Relaxed surfaces of Sc2S3 (Fddd)

Miller indices refer to the conventional cell with roughly a = 10.4 Å, b = 7.4 Å, c = 22.1 Å. A slab's termination, or an adsorbate's site, needn't be the most stable one. Unless it was free, the lattice is the bulk crystal's, which may come from another functional.

A (013) slab (48 S and 32 Sc atoms), relaxed in r2SCAN:
80
Lattice="10.4179 0 0 0 15.6837 0 0 0 22.9162" pbc="T T F"
S 9.245 3.935 7.188
S 6.382 11.777 7.188
S 1.256 1.44 7.252
S 3.953 9.282 7.252
S 6.474 1.203 7.527
S 9.152 9.045 7.527
S 3.781 3.776 7.566
S 1.219 6.542 7.578
S 6.58 6.742 7.564
S 1.428 11.618 7.566
S 3.989 14.384 7.578
S 9.047 14.584 7.564
Sc 3.761 1.318 7.664
Sc 9.169 1.423 7.705
Sc 1.277 3.893 7.682
Sc 9.05 6.444 7.698
Sc 1.448 9.16 7.664
Sc 6.458 9.264 7.705
Sc 3.932 11.735 7.682
Sc 6.577 14.286 7.698
S 3.935 1.303 10.124
Sc 6.503 1.347 10.11
Sc 3.907 3.95 10.091
Sc 6.463 6.516 10.062
S 1.274 9.145 10.124
Sc 9.123 9.189 10.11
Sc 1.302 11.792 10.091
Sc 9.163 14.358 10.062
S 9.063 1.276 10.184
S 6.45 3.926 10.243
S 1.322 4.013 10.187
S 3.883 6.508 10.206
Sc 1.316 6.571 10.166
S 9.112 6.596 10.157
S 6.563 9.118 10.184
S 9.177 11.768 10.243
S 3.887 11.855 10.187
S 1.326 14.35 10.206
Sc 3.893 14.413 10.166
S 6.515 14.438 10.157
S 6.563 1.352 12.732
S 3.883 3.962 12.71
S 1.322 6.458 12.73
S 6.45 6.544 12.673
S 9.063 9.194 12.732
S 1.326 11.804 12.71
S 3.887 14.299 12.73
S 9.177 14.386 12.673
S 1.274 1.325 12.792
Sc 9.123 1.282 12.807
Sc 1.316 3.899 12.75
S 9.112 3.874 12.76
Sc 3.907 6.52 12.826
Sc 6.503 9.124 12.807
S 3.935 9.167 12.792
Sc 3.893 11.741 12.75
S 6.515 11.716 12.76
Sc 1.302 14.362 12.826
Sc 6.463 3.954 12.854
Sc 9.163 11.796 12.854
Sc 6.458 1.206 15.212
Sc 9.05 4.027 15.218
Sc 1.277 6.577 15.234
Sc 9.169 9.048 15.212
Sc 6.577 11.869 15.218
Sc 3.932 14.419 15.234
Sc 1.448 1.31 15.252
S 1.219 3.929 15.338
S 3.781 6.694 15.35
Sc 3.761 9.152 15.252
S 3.989 11.77 15.338
S 1.428 14.536 15.35
S 9.152 1.426 15.39
S 6.58 3.729 15.353
S 6.474 9.268 15.39
S 9.047 11.57 15.353
S 3.953 1.189 15.665
S 9.245 6.535 15.728
S 1.256 9.03 15.665
S 6.382 14.377 15.728

A (100) slab (24 S and 16 Sc atoms), relaxed in r2SCAN:
40
Lattice="7.4141 0 0 -3.707 11.059 0 0 0 22.8125" pbc="T T F"
S 4.78 6.571 7.174
S -2.927 10.017 7.174
S 0.779 2.771 7.485
S 4.781 2.759 7.485
S 0.83 6.564 7.52
S 1.024 10.024 7.52
Sc 6.537 0.915 7.599
Sc -0.976 4.615 7.599
Sc 2.89 8.19 7.687
Sc -1.037 8.398 7.687
Sc 0.946 2.722 9.984
Sc 4.615 2.807 9.984
S 2.84 0.966 10.147
S 6.44 0.958 10.068
S -0.88 4.571 10.068
S 2.721 4.564 10.147
Sc 0.921 6.439 10.105
Sc 0.933 10.15 10.105
S -0.864 8.305 10.162
S 2.718 8.284 10.162
Sc 2.774 0.909 12.708
S 0.989 2.775 12.651
S 4.571 2.754 12.651
Sc 2.786 4.62 12.708
S 0.986 6.495 12.665
S 4.587 6.488 12.744
S -2.733 10.101 12.744
S 0.867 10.093 12.665
Sc -0.908 8.252 12.829
Sc 2.761 8.337 12.829
Sc 4.744 2.661 15.125
Sc 0.817 2.869 15.125
Sc 4.683 6.444 15.214
Sc -2.83 10.144 15.214
S 2.683 1.035 15.293
S 2.877 4.495 15.293
S -1.074 8.3 15.328
S 2.928 8.288 15.328
S 6.634 1.041 15.639
S -1.073 4.488 15.639

A (001) slab (12 S and 8 Sc atoms), relaxed in r2SCAN:
20
Lattice="6.3934 0 0 -2.0945 6.0405 0 0 0 24.1269" pbc="T T F"
S 1.47 0.114 7.473
S 3.876 2.906 7.473
Sc -0.524 1.51 7.743
Sc 2.673 1.51 9.238
Sc -1.571 4.53 9.192
S 4.799 0.031 9.349
S 0.547 2.989 9.349
S 3.82 3.031 11.066
S -0.568 6.029 11.066
Sc -0.524 1.51 11.254
Sc -1.571 4.53 12.873
S 4.867 0.011 13.061
S 0.479 3.009 13.061
S 3.751 3.051 14.778
S -0.5 6.01 14.778
Sc -0.524 1.51 14.935
Sc 1.626 4.53 14.889
Sc -1.571 4.53 16.384
S 0.422 3.134 16.654
S 2.829 5.926 16.654

A (135) slab (60 S and 40 Sc atoms), relaxed in r2SCAN:
100
Lattice="14.2969 0 0 -6.6811 14.14 0 0 0 25.4942" pbc="T T F"
S 3.684 12.425 7.195
S -2.592 9.796 7.776
S 8.362 7.863 8.023
Sc 0.763 2.549 8.107
S -0.607 14.069 8.115
S 4.949 6.301 8.182
Sc 1.817 13.443 8.2
S 1.664 4.719 8.32
S 12.816 3.126 8.388
Sc 9.248 10.132 8.594
Sc -1.956 11.998 8.629
S 9.155 1.573 8.69
S 6.851 10.9 8.706
Sc 6.054 8.524 8.783
Sc 2.792 7.141 8.995
S 3.692 9.368 9.114
S -4.224 12.543 9.137
Sc -0.759 5.455 9.2
Sc 4.563 11.715 9.319
Sc 6.859 2.129 9.425
S -2.99 6.389 9.504
S 0.287 7.731 9.493
S 7.815 4.549 9.843
Sc -2.105 8.675 10.04
S 4.545 3.057 10.125
S 1.191 1.625 10.241
Sc 8.957 6.939 10.255
S 5.465 14.122 10.322
Sc 5.515 5.422 10.473
S 2.266 12.538 10.461
Sc 13.023 2.322 10.85
S -1.298 11.055 10.8
Sc 2.215 3.92 10.923
S 9.844 9.344 10.874
Sc 9.785 0.766 11.007
S 6.572 7.687 11.08
S 3.099 6.249 11.275
S -0.18 4.698 11.457
Sc -3.696 11.774 11.487
S 10.732 3.072 11.613
S 7.358 1.547 11.752
Sc 0.709 7.132 12.021
S -2.691 14.136 12.088
Sc 8.341 3.9 12.28
S 4.947 11.055 12.255
S -5.947 12.6 12.29
S 1.617 9.459 12.545
Sc 5.004 2.324 12.6
S -1.58 7.957 12.633
Sc 5.923 13.335 12.676
Sc 1.693 0.805 12.819
S 5.999 4.681 12.95
S 9.196 6.183 12.861
Sc 2.612 11.816 12.894
S 13.563 1.54 13.205
S 2.669 3.085 13.239
Sc -0.725 10.24 13.214
S 10.306 0.004 13.406
Sc 6.907 7.008 13.473
S 0.258 12.593 13.742
S -3.117 11.068 13.881
Sc 11.312 2.366 14.007
S 7.796 9.442 14.037
S 4.517 7.891 14.22
S 1.044 6.453 14.414
Sc -2.169 13.374 14.488
S -2.228 4.796 14.621
Sc 5.401 10.22 14.572
Sc -5.407 11.818 14.644
S 8.913 3.085 14.694
S 5.35 1.602 15.033
Sc 2.101 8.718 15.021
S 2.151 0.018 15.172
Sc -1.342 7.201 15.239
S 6.424 12.514 15.253
S 3.071 11.083 15.369
Sc 9.721 5.465 15.454
S -0.199 9.591 15.651
S 7.329 6.409 16.001
S 10.606 7.751 15.99
Sc 0.757 12.011 16.07
Sc 3.053 2.425 16.175
Sc 8.375 8.685 16.294
S 11.84 1.597 16.357
S 3.924 4.772 16.38
Sc 4.824 6.999 16.499
Sc 1.562 5.616 16.711
S 0.765 3.239 16.788
S -1.539 12.567 16.804
Sc 9.572 2.142 16.866
Sc -1.633 4.008 16.9
S -5.201 11.014 17.106
S 5.952 9.421 17.174
Sc 5.798 0.697 17.294
S 2.667 7.839 17.313
S 8.223 0.071 17.38
Sc 6.853 11.591 17.387
S -0.746 6.277 17.472
S 10.208 4.344 17.718
S 3.932 1.715 18.299

A (012) slab (48 S and 32 Sc atoms), relaxed in r2SCAN:
80
Lattice="10.4179 0 0 5.2089 13.3142 0 0 0 26.875" pbc="T T F"
S 4.167 0.233 6.991
S 8.869 0.545 7.511
Sc 6.392 0.3 7.797
S 11.752 11.231 8.002
S 6.471 11.334 8.052
Sc 9.156 11.436 8.128
Sc 14.243 11.47 8.203
S 9.015 8.947 8.612
S 6.339 6.329 8.685
S 3.983 8.936 8.69
Sc 6.556 8.864 8.791
S 11.834 6.291 9.177
S 3.949 3.926 9.323
Sc 3.901 6.42 9.278
S 9.123 3.865 9.573
Sc 11.876 3.899 9.693
Sc 6.431 4.089 9.736
Sc 9.091 1.349 9.928
S 6.509 1.514 10.014
S 1.248 1.319 10.083
Sc 6.526 12.058 10.545
S 9.071 11.944 10.601
S 14.382 12.036 10.593
Sc 9.15 9.397 11.065
S 11.745 9.431 11.229
Sc 3.908 9.529 11.222
S 6.512 9.531 11.17
Sc 11.728 6.906 11.644
S 3.896 7.009 11.714
S 9.173 6.908 11.778
Sc 9.125 4.335 12.104
S 11.692 4.314 12.122
S 6.562 4.3 12.194
S 9.101 1.818 12.503
Sc 6.504 1.715 12.605
Sc 1.295 1.782 12.616
S 3.899 1.738 12.689
Sc 9.126 12.525 13.144
S 6.562 12.601 13.1
S 11.668 12.548 13.25
S 9.168 9.952 13.625
Sc 11.71 9.975 13.731
S 14.274 9.899 13.775
S 11.728 7.448 14.186
Sc 3.913 7.404 14.259
Sc 9.123 7.471 14.27
S 6.526 7.368 14.372
S 9.065 4.885 14.681
S 3.935 4.871 14.753
Sc 6.502 4.851 14.771
S 6.454 2.278 15.097
S 1.313 2.177 15.161
Sc 3.899 2.279 15.231
S 9.091 13.069 15.646
Sc 6.51 12.971 15.653
S 14.324 12.969 15.705
Sc 11.686 13.103 15.81
Sc 14.31 10.442 16.33
S 6.454 10.464 16.282
S 11.765 10.556 16.274
S 3.961 7.867 16.792
S 9.118 7.672 16.861
Sc 6.536 7.837 16.947
Sc 9.196 5.097 17.139
Sc 3.751 5.287 17.182
S 6.504 5.321 17.302
Sc 1.308 2.766 17.597
S 11.678 5.259 17.552
S 3.793 2.895 17.698
Sc 9.07 0.322 18.084
S 1.226 0.25 18.185
S 9.288 2.856 18.19
S 6.611 0.239 18.263
Sc 6.592 11.03 18.672
Sc 11.68 11.064 18.747
S 14.364 11.166 18.823
S 9.084 11.269 18.873
Sc 9.235 8.886 19.078
S 6.758 8.64 19.364
S 11.46 8.953 19.884

A (112) slab (48 S and 32 Sc atoms), relaxed in r2SCAN with the first 32 atoms held:
80
Lattice="6.3934 0 0 -2.2043 25.2023 0 0 0 25.3997" pbc="T T F"
S 1.52 15.397 10.834
S 0.546 9.047 10.923
S 2.486 21.67 10.884
S 5.811 2.719 10.974
Sc 0.496 0.421 11.348
Sc 1.543 6.722 11.348
Sc 2.591 13.118 11.401
Sc 3.638 19.419 11.401
S 3.589 10.793 11.826
S 4.717 17.121 11.775
S 2.614 4.443 11.915
S -0.557 23.372 11.865
Sc 3.693 2.092 12.261
Sc 0.441 20.993 12.261
S 1.474 18.675 12.648
S 2.522 24.976 12.648
S 5.857 6.018 12.751
S 0.51 12.318 12.751
Sc 0.496 3.7 13.139
Sc 1.543 10 13.139
S 1.575 1.348 13.484
S 2.541 7.621 13.535
S 3.661 13.873 13.624
S -1.604 20.201 13.574
Sc 4.74 11.575 13.999
Sc -0.606 17.875 13.999
Sc 3.693 5.37 14.051
Sc 0.441 24.271 14.051
S 4.772 3.072 14.426
S -0.502 9.324 14.516
S 1.439 21.946 14.476
S 0.465 15.597 14.566
S 1.487 8.555 7.417
S 2.587 14.9 7.384
S 3.671 4.168 7.721
Sc 2.42 6.225 8.073
S 4.565 10.449 8.077
Sc 3.534 12.71 8.078
S 0.805 22.965 8.164
S -0.573 16.699 8.323
Sc 0.548 14.552 8.803
Sc 4.535 2.21 8.932
Sc -0.489 8.25 8.859
Sc 1.372 20.854 8.884
S 3.508 25.195 9.099
S 1.505 12.126 9.232
S 2.558 18.508 9.196
S 0.364 5.898 9.262
Sc 2.613 9.669 9.431
Sc 3.673 16.14 9.418
S 3.66 7.413 9.89
S 4.687 13.784 9.943
S 2.608 1.221 10.072
S -0.635 20.054 10.079
Sc 1.547 24.091 10.252
Sc 0.423 17.735 10.45
Sc 1.562 13.258 14.95
Sc 0.438 6.902 15.147
S 1.581 4.571 15.328
S 2.619 10.94 15.32
S 3.691 17.209 15.456
S -1.675 23.581 15.51
Sc 4.705 14.853 15.982
Sc -0.628 21.325 15.969
S 1.62 25.095 16.138
S -0.573 12.485 16.204
S 0.48 18.868 16.168
S 4.87 5.798 16.301
Sc 6.047 3.581 16.468
Sc 0.612 10.139 16.515
Sc 2.474 22.743 16.541
Sc 1.437 16.441 16.597
S 2.557 14.294 17.076
S 1.18 8.028 17.235
Sc -1.55 18.284 17.322
S 3.813 20.544 17.323
Sc -0.435 24.768 17.327
S 0.518 1.623 17.679
S -0.602 16.094 18.015
S 0.498 22.439 17.983
